Relaxed structures: amorphous SiO2/HfO2 with an oxide layer of 75% W and 25% Ti

Each slab has the added oxide between SiO2 below and HfO2 above. Learned potentials melted, quenched and relaxed it. DFT then relaxed only its middle, for up to 12 steps.

A slab (Hf24O118Si24Ti2W6), relaxed in r2SCAN:
174
Lattice="10.5 0 0 0 10.5 0 0 0 30" pbc="T T F"
O 2.17 0.05 5.11
O 4.675 0.869 5.136
O 9.89 1.242 5.07
O 7.197 1.579 5.313
O 4.207 8.718 5.472
O 5.341 3.475 5.591
Si 3.661 10.243 5.74
Si 0.76 0.581 5.763
O 4.379 6.017 5.85
Si 5.706 1.906 5.855
O 2.787 3.875 5.952
Si 8.631 1.666 6.063
Si 4.265 4.461 6.305
Si 4.683 7.5 6.462
O 0.191 9.733 6.47
O 0.354 4.46 6.621
O 1.183 1.843 6.688
O 8.65 3.185 6.652
O 6.298 7.531 6.724
Si 1.56 3.396 6.9
O 8.454 5.859 7.027
O 8.646 0.603 7.305
Si 9.352 4.511 7.256
O 3.704 10.429 7.365
O 5.608 1.663 7.472
Si 7.62 7.162 7.611
O 8.622 8.437 7.608
Si 9.533 9.768 7.612
O 3.813 7.754 7.818
O 4.452 4.374 7.929
Si 4.726 0.668 8.396
O 2.054 3.38 8.445
O 9.582 4.357 8.852
Si 3.23 4.311 9.028
O 2.544 5.774 9.026
O 7.086 6.856 9.083
O 10.194 9.96 9.063
O 5.712 10.098 9.146
Si 3.246 7.207 9.198
O 3.781 1.337 9.51
O 2.135 8.163 9.87
O 0.135 6.513 10.178
O 4.508 7.012 10.154
Si 10 5.024 10.298
Si 6.095 6.901 10.35
O 3.679 3.907 10.507
Si 0.037 10.309 10.597
O 1.556 0.385 10.67
Si 3.139 0.648 10.849
Si 5.764 9.805 10.763
Si 1.031 7.617 10.943
O 6.233 5.406 10.951
O 6.395 8.335 11.1
O 9.359 0.797 11.157
O 0.481 4.105 11.203
O 4.189 9.941 11.22
O 8.734 5.27 11.265
O 6.724 0.437 11.412
O 7.589 2.945 11.393
O 0.119 8.88 11.402
Si 7.385 4.545 11.715
Si 7.97 1.397 11.79
O 3.256 1.733 12.016
Si 3.561 3.302 12.001
O 1.897 6.963 12.193
O 4.956 3.514 12.761
Si 0.779 3.889 12.806
O 2.404 3.997 12.88
O 0.08 2.554 13.317
O 7.012 4.915 13.255
O 8.103 1.372 13.42
O 4.416 5.939 13.51
Si 5.486 4.679 13.748
O 3.737 8.537 13.692
W 2.941 7.065 13.776
O 0.391 5.088 13.884
O 1.109 8.117 14.391
O 10.428 0.305 14.689
W 9.25 1.948 14.771
O 8.685 3.702 14.958
O 5.528 4.144 15.246
O 2.317 10.41 15.412
Ti 10.073 4.84 15.49
W 0.478 9.308 15.532
O 2.869 6.658 15.574
O 6.438 7.396 15.616
O 9.083 6.299 15.717
O 0.212 2.921 15.99
O 8.49 1.25 16.129
O 9.377 8.691 16.056
O 2.951 3.566 16.332
W 7.813 7.362 16.634
O 4.321 1.363 16.773
Hf 4.981 3.407 16.944
O 4.194 9.013 16.88
W 3.164 0.041 16.977
O 0.744 5.104 17.118
O 1.341 9.047 17.174
W 1.515 3.252 17.295
Hf 3.75 7.086 17.327
O 1.776 1.493 17.523
O 4.814 5.417 17.555
O 6.563 2.541 17.782
O 7.441 6.007 17.763
O 7.411 8.695 17.856
O 2.384 7.066 18.801
O 2.901 10.2 18.848
O 2.223 3.903 18.922
O 10.169 3.84 19.06
O 4.912 7.43 19.111
O 10.438 10.477 19.096
O 4.806 3.542 19.165
O 10.294 7.311 19.17
Hf 0.838 5.495 19.328
Hf 6.074 5.489 19.309
Hf 1.14 8.976 19.315
O 5.544 0.334 19.405
Ti 6.309 2.19 19.526
Hf 6.345 8.941 19.56
O 8.006 1.699 20.147
O 7.211 4.04 20.091
O 7.212 6.948 20.18
Hf 9.083 3.527 20.641
O 7.963 9.292 20.629
Hf 3.812 0.275 20.684
Hf 9.37 0.303 20.673
O 2.629 1.855 20.735
Hf 3.466 3.618 20.713
Hf 3.574 7.194 20.753
Hf 9.026 7.426 20.762
O 2.308 5.504 20.854
O 2.512 8.923 20.866
O 4.929 5.524 21.077
O 9.988 5.502 21.061
O 5.112 2.059 21.201
O 5.052 8.928 21.212
O 10.408 8.959 21.202
O 10.294 2.013 21.267
O 3.865 0.243 22.841
O 9.115 0.24 22.834
O 3.874 3.736 22.84
O 9.125 3.73 22.836
O 3.867 7.245 22.844
O 9.119 7.24 22.837
O 1.143 0.241 23.035
O 6.393 0.239 23.036
O 1.152 3.737 23.028
O 6.402 3.738 23.028
O 1.145 7.239 23.035
O 6.394 7.24 23.038
Hf 0.031 1.989 23.32
Hf 5.281 1.99 23.323
Hf 0.036 5.485 23.319
Hf 5.285 5.487 23.325
Hf 0.03 8.99 23.321
Hf 5.278 8.991 23.329
Hf 2.614 0.241 24.425
Hf 7.866 0.238 24.421
Hf 2.618 3.737 24.422
Hf 7.869 3.735 24.419
Hf 2.616 7.24 24.426
Hf 7.869 7.237 24.422
O 1.466 1.993 24.85
O 3.909 1.99 24.797
O 6.719 1.991 24.849
O 9.159 1.984 24.794
O 1.472 5.487 24.848
O 3.913 5.488 24.793
O 6.724 5.486 24.849
O 9.164 5.484 24.787
O 1.467 8.99 24.848
O 3.907 8.995 24.801
O 9.159 8.989 24.792
O 6.719 8.989 24.851

A slab (Hf24O118Si24Ti2W6), relaxed in r2SCAN:
174
Lattice="10.5 0 0 0 10.5 0 0 0 30" pbc="T T F"
O 2.688 8.373 5.067
O 5.634 8.903 5.106
O 8.114 7.74 5.164
O 8.917 5.226 5.399
O 0.233 7.231 5.388
O 9.83 2.774 5.611
O 2.514 5.866 5.737
O 7.098 3.295 5.815
Si 9.237 6.753 5.827
Si 4.132 8.754 5.769
O 1.936 1.716 5.887
Si 1.753 7.309 5.914
Si 7.04 8.724 5.911
O 4.581 2.198 6.076
Si 8.638 3.799 6.112
O 4.945 4.82 6.057
O 7.721 10.191 6.13
Si 0.407 1.832 6.438
O 3.812 10.216 6.376
O 10.269 0.332 6.483
Si 5.612 3.394 6.48
Si 3.354 1.25 6.588
Si 3.883 5.871 6.632
O 4.424 7.41 6.657
Si 8.854 0.055 7.242
O 9.16 6.843 7.45
O 6.888 8.104 7.432
O 1.863 7.658 7.534
O 8.757 3.938 7.739
O 0.353 2.418 7.977
O 8.46 1.379 8.092
O 5.71 3.415 8.085
O 3.043 1.366 8.156
O 3.432 5.638 8.187
Si 8.254 7.881 8.304
O 9.001 9.326 8.287
Si 9.342 2.672 8.57
Si 2.546 6.866 8.812
O 5.331 9.886 8.927
Si 6.075 3.16 9.649
O 1.281 6.269 9.649
O 7.655 7.212 9.638
Si 3.248 1.907 9.722
O 3.386 7.922 9.728
O 4.583 2.716 10.105
O 6.806 4.549 10.104
O 6.96 1.935 10.249
O 9.394 2.638 10.165
W 4.349 9.441 10.23
O 3.315 0.452 10.539
O 2.151 2.902 10.458
Si 7.602 5.9 10.612
O 9.218 5.608 10.741
O 8.829 10.495 10.663
Si 0.131 6.432 10.834
Si 8.409 1.544 10.929
O 10.296 8.015 10.93
O 5.44 9.054 11.534
Si 9.426 9.285 11.629
W 2.255 4.206 11.873
O 3.801 4.99 11.926
O 6.669 6.278 11.897
O 0.942 5.55 11.986
O 8.184 8.596 12.343
O 0.089 10.074 12.428
O 8.512 1.801 12.493
O 5.396 3.013 13.121
O 7.791 4.178 13.242
Ti 6.102 4.754 13.238
O 2.154 3.378 13.343
Hf 6.454 7.984 13.266
O 2.349 9.681 13.69
Si 8.404 2.747 13.82
O 4.572 8.304 13.928
Si 0.791 10.128 13.886
O 6.408 6.291 14.36
O 0.871 1.072 14.531
O 9.8 2.978 14.522
O 7.251 2.048 14.738
Si 5.697 2.549 14.686
Si 3.287 8.841 14.733
O 10.291 9.135 14.747
O 7.478 8.785 14.812
O 5.678 4.133 15.172
O 2.154 7.846 15.374
O 4.73 1.557 15.455
W 0.584 2.389 15.913
W 8.905 8.588 15.917
O 3.786 9.564 16.122
O 8.362 4.547 16.344
Hf 6.706 5.508 16.333
O 0.601 4.157 16.483
O 8.165 7.037 16.687
O 2.15 1.793 16.781
O 0.054 7.439 16.753
Si 1.488 8.273 16.838
O 10.022 1.595 16.979
O 5.322 7.072 16.962
O 8.652 9.868 16.965
Ti 4.364 0.832 17.151
Hf 9.79 5.559 17.314
O 1.072 9.746 17.322
O 5.601 9.805 17.621
O 2.706 7.759 17.806
W 4.48 8.382 17.778
O 6.244 4.477 18.032
O 5.521 1.661 18.103
Hf 1.396 0.836 18.621
O 3.301 10.249 18.778
O 0.448 5.573 18.92
O 8.47 5.493 19.046
O 0.426 2.647 19.114
O 3.219 5.47 19.124
O 2.89 2.393 19.25
O 8.143 2.601 19.236
O 7.888 9.681 19.367
Hf 6.962 0.86 19.531
O 4.83 8.011 19.545
Hf 1.728 4.163 19.609
W 7.022 4.306 19.658
O 0.096 0.398 20.136
O 0.053 7.837 20.321
O 5.923 2.954 20.36
O 6.022 5.579 20.462
O 5.333 0.418 20.658
Hf 9.627 2.464 20.679
Hf 4.083 6.094 20.685
Hf 9.685 6.1 20.715
Hf 9.285 9.309 20.72
Hf 3.843 9.551 20.736
Hf 4.11 2.247 20.795
O 0.324 4.246 21.097
O 8.216 0.88 21.247
O 3.171 4.156 21.248
O 8.247 4.195 21.221
O 2.818 0.675 21.292
O 8.257 7.574 21.303
O 3.032 7.737 21.277
O 9.414 2.444 22.898
O 4.163 2.451 22.896
O 4.169 5.944 22.896
O 9.418 5.946 22.895
O 4.168 9.442 22.899
O 9.417 9.443 22.898
O 1.638 2.444 23.093
O 6.888 2.445 23.092
O 1.644 5.947 23.088
O 6.893 5.946 23.095
O 1.641 9.445 23.093
O 6.891 9.444 23.09
Hf 2.754 0.695 23.383
Hf 8.005 0.695 23.382
Hf 2.756 4.196 23.38
Hf 8.005 4.195 23.381
Hf 2.76 7.696 23.382
Hf 8.009 7.695 23.383
Hf 0.168 2.444 24.482
Hf 5.417 2.445 24.48
Hf 0.175 5.945 24.477
Hf 5.422 5.945 24.482
Hf 0.172 9.443 24.482
Hf 5.425 9.443 24.48
O 1.317 0.694 24.909
O 4.128 0.701 24.851
O 6.568 0.693 24.905
O 9.377 0.696 24.855
O 1.318 4.195 24.903
O 4.125 4.198 24.857
O 6.567 4.194 24.906
O 9.378 4.198 24.852
O 1.324 7.693 24.905
O 4.133 7.694 24.856
O 6.574 7.696 24.907
O 9.383 7.696 24.855

A slab (Hf24O118Si24Ti2W6), relaxed in r2SCAN:
174
Lattice="10.5 0 0 0 10.5 0 0 0 31" pbc="T T F"
O 8.064 9.692 5.496
O 6.904 7.275 5.737
O 8.141 2.042 5.937
O 1.685 6.778 6.007
O 9.667 7.594 6.011
O 1.143 9.414 6.001
O 4.306 6.373 6.133
Si 8.178 8.204 6.201
O 1.596 1.596 6.315
O 2.412 4.269 6.375
Si 8.206 0.493 6.491
Si 0.683 7.931 6.535
O 10.346 3.455 6.689
Si 2.838 5.842 6.66
Si 5.647 7.048 6.789
Si 0.858 0.258 6.883
Si 1.409 3.101 6.948
O 9.749 0.4 7.005
Si 8.802 3.103 7.014
O 8.108 4.556 7.189
O 5.395 8.51 7.519
O 6.993 0.261 7.585
O 7.948 8.412 7.822
O 6.148 6.028 7.938
O 0.767 7.976 8.165
O 2.857 6.079 8.255
Si 6.639 9.309 8.254
O 8.52 2.298 8.41
O 1.36 10.481 8.405
O 1.627 2.932 8.535
Si 7.375 5.182 8.506
Si 0.899 9.18 9.256
O 6.852 3.969 9.44
O 3.806 3.955 9.637
O 8.02 6.273 9.559
Si 3.055 5.436 9.707
Si 8.201 3.069 9.825
O 6.373 9.588 9.774
Si 2.353 3.22 9.959
O 9.459 4.093 10.112
O 10.01 9.158 10.168
O 1.715 4.706 10.378
O 1.765 8.635 10.544
O 3.608 6.612 10.609
O 2.381 2.072 11.11
O 8.014 2.106 11.099
Si 7.525 6.522 11.1
O 0.05 6.626 11.115
Si 9.864 5.146 11.326
Si 0.319 8.215 11.281
Si 6.485 9.213 11.318
O 5.989 6.125 11.36
O 7.66 8.1 11.52
Si 4.688 7.006 11.727
O 5.067 8.577 11.732
O 8.44 5.572 12.012
O 6.746 0.055 12.133
O 0.075 4.208 12.411
Si 7.561 1.397 12.47
Si 2.603 1.696 12.727
O 0.217 8.739 12.798
O 1.844 0.308 13.121
O 4.154 1.542 13.179
O 4.133 6.685 13.183
O 8.831 0.851 13.4
O 6.674 2.382 13.408
O 2.034 2.972 13.562
Si 1.077 4.269 13.69
O 1.757 5.754 13.803
Si 1.211 9.494 13.868
Si 2.921 6.829 14.241
O 2.325 8.359 14.274
W 5.228 2.288 14.643
O 4.525 3.818 14.588
O 7.349 5.691 14.818
O 6.748 0.094 14.926
W 8.439 10.274 14.907
O 0.212 4.09 15.044
O 8.384 8.416 14.953
O 0.264 9.96 15.117
O 3.646 6.355 15.621
O 3.942 1.26 15.788
W 7.822 6.854 15.953
O 6.187 2.605 16.22
O 8.86 0.512 16.444
O 9.637 6.532 16.416
O 0.669 2.022 16.512
O 6.297 7.716 16.52
O 8.64 3.715 16.57
W 10.406 3.643 16.845
O 3.064 3.351 17.204
O 1.996 7.319 17.175
Hf 0.315 0.133 17.26
O 1.061 5.102 17.349
Hf 3.214 5.445 17.277
O 2.423 10.144 17.299
W 3.282 1.597 17.481
Hf 6.886 3.931 17.612
O 5.234 5.05 17.594
O 7.506 5.93 17.659
O 10.181 8.717 17.689
W 0.28 7.024 17.868
Ti 5.811 6.987 18.228
O 5.1 8.893 18.435
O 4.704 1.596 18.522
Hf 3.079 8.561 18.522
O 10.13 3.31 18.603
O 1.876 1.441 18.726
O 3.946 6.699 18.699
O 9.732 0.619 18.904
O 9.976 6.336 19.282
O 1.409 7.72 19.501
O 7.038 3.48 19.557
O 6.632 7.428 19.806
O 7.044 0.327 20.118
Hf 0.592 2.283 20.105
O 1.715 3.933 20.067
O 3.456 9.182 20.373
Hf 5.577 9.487 20.382
Hf 5.562 2.24 20.507
Hf 9.038 0.125 20.677
O 0.647 0.308 20.85
O 4.271 3.645 20.957
O 9.269 8.556 21.093
O 4.508 0.671 21.159
O 9.323 2.236 21.169
Hf 0.463 7.142 21.217
Hf 7.721 7.169 21.55
Hf 8.12 3.92 21.594
Ti 2.613 3.967 21.605
O 9.265 5.739 21.579
Hf 2.454 10.487 21.597
O 1.861 2.173 21.903
O 6.742 2.419 22.034
O 6.764 5.424 21.987
O 1.586 5.609 22.003
O 6.497 8.789 22.009
O 1.448 8.789 22.079
O 2.756 0.258 23.67
O 8.005 0.265 23.677
O 2.756 3.765 23.671
O 8.011 3.762 23.679
O 2.76 7.261 23.671
O 8.011 7.255 23.675
O 0.226 0.261 23.862
O 5.48 0.264 23.873
O 0.232 3.765 23.875
O 5.481 3.761 23.864
O 0.232 7.265 23.867
O 5.484 7.261 23.872
Hf 1.341 2.011 24.151
Hf 6.596 2.013 24.162
Hf 1.347 5.515 24.156
Hf 6.598 5.511 24.159
Hf 1.345 9.015 24.152
Hf 6.594 9.013 24.159
Hf 4.005 0.261 25.257
Hf 9.259 0.261 25.259
Hf 4.008 3.761 25.255
Hf 9.259 3.762 25.265
Hf 4.008 7.26 25.258
Hf 9.261 7.262 25.26
O 2.709 2.011 25.623
O 7.962 2.016 25.638
O 2.71 5.517 25.633
O 7.962 5.511 25.637
O 2.713 9.013 25.627
O 7.965 9.011 25.629
O 5.15 2.016 25.683
O 10.404 2.007 25.679
O 5.152 5.507 25.678
O 10.406 5.517 25.684
O 5.154 9.011 25.683
O 10.407 9.014 25.68

A slab (Hf24O118Si24Ti2W6), relaxed in r2SCAN:
174
Lattice="10.5 0 0 0 10.5 0 0 0 30" pbc="T T F"
O 3.106 8.949 5.074
O 0.48 10.253 5.103
O 5.95 8.423 5.225
O 4.925 0.256 5.554
O 8.492 9.428 5.662
O 8.967 1.576 5.803
Si 4.584 9.181 5.752
Si 1.683 9.349 5.797
O 7.892 6.78 5.9
Si 9.61 0.079 5.981
Si 7.364 8.308 6.069
O 0.907 7.991 6.19
O 6.48 2.259 6.318
O 8.209 4.13 6.493
O 10.202 5.732 6.613
Si 8.014 2.541 6.725
Si 5.309 1.259 6.759
Si 8.597 5.654 6.844
O 3.987 2.076 7.127
O 2.145 10.183 7.109
Si 0.682 6.831 7.269
O 4.511 8.769 7.346
O 10.131 0.107 7.539
O 2.105 6.207 7.64
O 7.072 8.589 7.653
O 5.833 0.377 8.021
Si 1.116 0.447 8.102
O 1.533 2.036 8.087
O 8.243 2.182 8.297
Si 3.064 2.583 8.325
Si 5.747 9.278 8.291
O 3.358 4.165 8.393
O 8.265 6.064 8.394
O 0.012 7.313 8.673
Si 2.675 5.5 8.96
O 3.998 6.387 9.322
Si 9.14 6.829 9.516
O 1.516 10.248 9.479
O 5.252 8.859 9.74
O 3.516 2.026 9.787
Si 8.441 1.941 9.9
O 1.761 5.386 10.246
O 9.396 0.643 10.284
Si 4.358 7.599 10.3
O 8.034 7.753 10.294
O 7.018 1.706 10.63
O 9.108 3.199 10.72
O 9.773 5.921 10.689
O 2.863 8.154 10.717
Si 2.101 9.585 10.825
Si 3.553 1.561 11.315
O 5.456 6.984 11.326
Si 0.678 5.636 11.412
O 3.27 10.486 11.456
Si 6.992 7.54 11.574
Si 10.03 0.262 11.759
O 0.787 9.731 11.759
O 4.896 1.801 12.1
Si 6.47 2.06 12.132
Si 9.788 3.234 12.213
O 0.6 4.197 12.153
O 6.697 9.029 12.164
O 2.427 2.336 12.251
O 10.297 1.702 12.479
O 6.613 3.591 12.53
O 1.06 6.797 12.465
O 7.655 6.481 12.569
O 9.069 9.926 12.724
O 7.074 0.968 13.197
Si 7.538 9.921 13.193
O 8.959 3.854 13.456
O 3.072 4.698 13.826
Hf 7.056 5.054 13.798
W 2.433 3.076 13.944
Si 1.059 6.972 14.093
O 5.87 6.811 14.531
O 0.141 8.314 14.525
O 7.631 9.045 14.594
O 0.263 5.701 14.671
O 2.521 7.076 14.716
O 4.912 9.594 14.7
O 0.862 3.13 14.768
O 5.478 4.391 15.003
O 3.534 2.277 15.053
Hf 4.058 5.943 15.382
W 9.755 4.293 15.476
O 8.222 5.235 15.45
W 5.81 8.449 15.58
W 9.411 8.95 15.782
O 9.016 2.685 15.884
O 6.286 1.485 15.979
O 8.844 0.128 16.156
Hf 5.099 3.037 16.48
O 4.515 7.542 16.523
O 8.593 7.669 16.527
Ti 7.786 1.667 16.868
O 3.654 4.643 16.879
O 10.386 4.596 17.09
O 6.514 9.215 17.07
O 0.174 9.114 17.239
O 6.824 3.54 17.408
O 4.52 2.623 18.398
O 9.844 0.824 18.547
O 7.423 0.926 18.543
O 2.316 8.168 18.716
O 1.625 3.048 18.798
O 4.807 0.084 18.942
O 8.758 3.203 18.884
O 1.681 5.554 18.893
O 8.626 5.71 18.932
Hf 3.352 4.281 18.971
O 5.366 5.194 19.003
W 10.473 9.727 18.976
O 1.81 0.011 19.117
Ti 7.19 4.346 19.078
O 4.93 8.204 19.075
O 8.723 8.971 19.068
Hf 6.664 9.544 19.082
Hf 10.475 4.311 19.173
W 3.438 9.328 19.552
Hf 5.083 1.736 20.236
Hf 8.609 1.68 20.244
O 0.133 8.19 20.25
O 6.771 2.924 20.313
Hf 1.642 1.758 20.365
Hf 5.338 6.655 20.395
Hf 1.724 6.884 20.354
Hf 8.732 7.089 20.364
O 6.93 8.029 20.467
O 3.414 2.888 20.621
O 10.416 2.831 20.657
O 3.465 5.659 20.728
O 10.313 0.249 20.801
O 6.866 0.323 20.812
O 10.46 5.679 20.808
O 3.405 0.33 20.864
O 7.039 5.572 20.855
O 3.319 8.291 21.025
O 1.668 1.494 22.473
O 5.169 1.494 22.476
O 8.669 1.495 22.476
O 1.67 6.746 22.482
O 5.169 6.742 22.479
O 8.673 6.746 22.479
O 1.673 4.219 22.671
O 5.172 4.215 22.673
O 8.672 4.219 22.676
O 1.672 9.467 22.674
O 5.173 9.465 22.671
O 8.671 9.467 22.673
Hf 3.423 0.08 22.956
Hf 6.923 0.082 22.959
Hf 10.421 0.082 22.957
Hf 3.423 5.332 22.962
Hf 6.922 5.331 22.961
Hf 10.422 5.334 22.964
Hf 1.672 2.744 24.059
Hf 5.171 2.743 24.062
Hf 8.672 2.744 24.062
Hf 1.671 7.996 24.067
Hf 5.171 7.995 24.063
Hf 8.671 7.995 24.064
O 3.421 1.448 24.427
O 6.922 1.448 24.433
O 10.421 1.449 24.429
O 3.423 6.699 24.435
O 6.922 6.699 24.432
O 10.421 6.7 24.438
O 3.421 3.89 24.487
O 6.92 3.889 24.488
O 10.424 3.889 24.486
O 3.423 9.141 24.487
O 6.92 9.14 24.487
O 10.421 9.143 24.486

A slab (Hf24O118Si24Ti2W6), relaxed in r2SCAN:
174
Lattice="10.5 0 0 0 10.5 0 0 0 30" pbc="T T F"
O 5.563 3.87 5.098
O 8.309 4.967 5.112
O 2.836 3.386 5.332
O 0.028 6.51 5.372
O 0.514 9.245 5.488
O 0.252 3.848 5.596
O 1.137 1.319 5.79
Si 7.028 4.199 5.8
Si 9.777 5.136 5.834
O 6.629 0.207 5.992
O 9.182 0.542 6.011
O 7.637 2.713 6.008
Si 4.324 3.213 5.974
O 4.456 1.588 6.103
Si 1.472 2.885 6.069
Si 0.607 7.782 6.202
O 4.326 9.26 6.152
Si 0.201 0.11 6.323
Si 5.103 0.162 6.544
Si 7.81 1.194 6.508
O 2.194 7.564 6.52
O 6.644 5.121 7.095
Si 3.623 8.075 7.091
O 4.559 6.758 7.304
O 4.365 4.037 7.397
O 9.522 5.233 7.421
O 10.154 7.907 7.525
O 1.792 2.909 7.66
Si 5.218 5.362 7.863
O 0.399 10.289 7.944
O 7.838 1.337 8.11
O 5.194 0.178 8.152
O 3.38 8.829 8.516
O 2.856 0.909 8.779
Si 10.381 8.952 8.757
Si 9.184 4.935 8.963
Si 2.417 2.413 9.077
O 8.013 3.807 9.057
Si 3.917 10.254 9.06
O 8.799 8.976 9.294
Si 8.067 2.224 9.433
O 5.219 5.371 9.453
O 8.8 6.334 9.629
O 3.597 3.341 9.688
O 10.406 4.332 9.849
O 9.539 1.848 9.958
O 0.707 8.592 10.096
Si 8.369 7.739 10.25
O 1.479 2.339 10.38
Si 4.05 4.708 10.374
O 4.216 10.182 10.634
O 7.123 2.034 10.742
Si 0.026 2.916 10.655
O 2.86 5.814 10.654
O 6.841 7.528 10.692
O 9.117 8.066 11.668
O 4.639 4.581 11.841
O 4.564 7.565 11.755
Si 3.221 6.715 11.957
Si 6.128 7.756 12.121
W 0.34 8.655 12.052
O 10.185 3.027 12.216
O 2.027 7.776 12.226
Si 6.872 2.313 12.327
O 0.434 10.329 12.296
Ti 4.909 10.427 12.264
O 6.325 9.349 12.422
O 5.394 1.602 12.479
O 6.861 3.845 12.85
O 7.816 1.542 13.418
O 3.285 6.017 13.448
O 6.448 6.769 13.402
O 0.297 5.218 13.455
Hf 5.331 4.874 13.616
Si 0.081 3.625 13.67
O 3.854 9.949 13.75
O 0.116 8.022 13.772
O 1.514 3.083 14.213
Hf 1.402 6.579 14.358
O 4.514 3.202 14.485
O 9.46 3.079 14.756
Si 8.167 2.107 14.92
O 6.759 8.895 14.944
O 2.257 8.529 15.392
O 6.932 3.043 15.543
W 3.342 9.895 15.471
W 7.005 7.215 15.608
O 5.332 0.925 15.668
Si 5.396 2.554 15.702
O 5.782 5.817 15.674
O 8.629 6.596 15.665
O 2.514 0.914 15.884
Hf 2.517 3.062 15.855
O 3.186 5.02 15.937
O 8.122 0.84 15.968
O 0.739 5.806 15.991
Hf 6.639 10.161 16.582
O 4.515 9.35 16.758
O 4.508 3.101 16.947
O 1.129 3.074 17.223
O 7.029 8.056 17.23
Ti 10.209 6.507 17.275
W 4.288 5.261 17.425
O 0.287 8.136 17.379
O 4.279 7.022 17.593
O 10.093 1.071 18.436
O 5.834 4.885 18.424
O 3.087 4.871 18.637
O 6.101 10.256 18.55
O 8.632 6.51 18.668
O 0.687 6.043 18.764
O 2.455 9.75 18.784
W 0.504 2.531 18.895
Hf 4.291 8.74 18.866
O 9.743 3.798 19.056
O 2.371 2.132 19.248
Hf 0.991 8.227 19.325
O 9.338 9.005 19.27
W 7.781 7.911 19.634
O 2.959 7.471 19.739
O 5.969 7.747 19.657
O 5.314 2.336 20.068
O 7.941 1.538 20.301
Hf 5.951 4.153 20.263
Hf 9.438 0.314 20.388
Hf 2.388 0.536 20.402
Hf 6.187 0.64 20.403
Hf 9.644 5.46 20.399
Hf 2.356 5.656 20.477
O 0.491 1.675 20.673
O 4.284 9.991 20.653
O 0.849 9.683 20.835
O 0.855 4.356 20.91
O 7.84 4.408 20.905
O 0.616 6.975 20.901
O 7.641 9.543 20.883
O 4.167 4.684 20.967
O 8.159 7.007 21.05
O 6.026 0.35 22.552
O 2.521 0.352 22.552
O 9.524 0.354 22.553
O 2.53 5.603 22.566
O 6.029 5.602 22.566
O 9.531 5.607 22.572
O 2.529 8.323 22.749
O 2.525 3.076 22.757
O 6.028 3.075 22.754
O 9.527 3.079 22.761
O 6.027 8.321 22.75
O 9.528 8.325 22.758
Hf 4.277 4.191 23.046
Hf 0.779 9.441 23.034
Hf 4.278 9.439 23.032
Hf 7.776 9.438 23.036
Hf 0.778 4.194 23.053
Hf 7.777 4.193 23.051
Hf 2.524 1.601 24.14
Hf 6.025 1.601 24.139
Hf 9.524 1.601 24.142
Hf 2.531 6.856 24.147
Hf 6.028 6.854 24.148
Hf 9.53 6.858 24.154
O 0.772 0.306 24.509
O 4.276 0.308 24.504
O 7.774 0.306 24.509
O 0.785 5.56 24.529
O 4.28 5.559 24.521
O 7.778 5.559 24.526
O 0.775 2.747 24.575
O 4.275 2.748 24.57
O 7.774 2.748 24.573
O 0.782 8.004 24.568
O 4.279 8.004 24.568
O 7.776 8.002 24.57
